Relaxed point defects in Na3AlO4 (Imma)

Each is one defect in a periodic cell, named by the atoms that it adds and removes. Nearby atoms may have rearranged, and its site needn't be the most stable one. Unless it was free, the lattice is the bulk crystal's, which may come from another functional.

One interstitial He atom (Al2HeNa6O8), relaxed in r2SCAN with the lattice free:
17
Lattice="3.6491 3.4889 -4.394 3.8744 3.4889 4.581 3.8744 -3.4889 4.581" pbc="T T T"
O 6.709 5.284 -0.169
Na 5.267 3.496 0.007
Na 2.257 0.007 0.18
O 6.795 1.796 0.507
O 3.861 0.306 1.759
O 3.857 3.297 1.767
Na 7.33 5.292 2.021
Al 7.521 1.799 2.193
He 1.937 -1.665 2.291
Al 3.877 1.799 2.575
Na 4.067 -1.686 2.747
O 7.537 0.306 3.009
O 7.541 3.297 3.001
O 4.603 1.796 4.261
Na 9.144 3.586 4.58
Na 6.128 0.097 4.769
O 4.689 -1.694 4.937
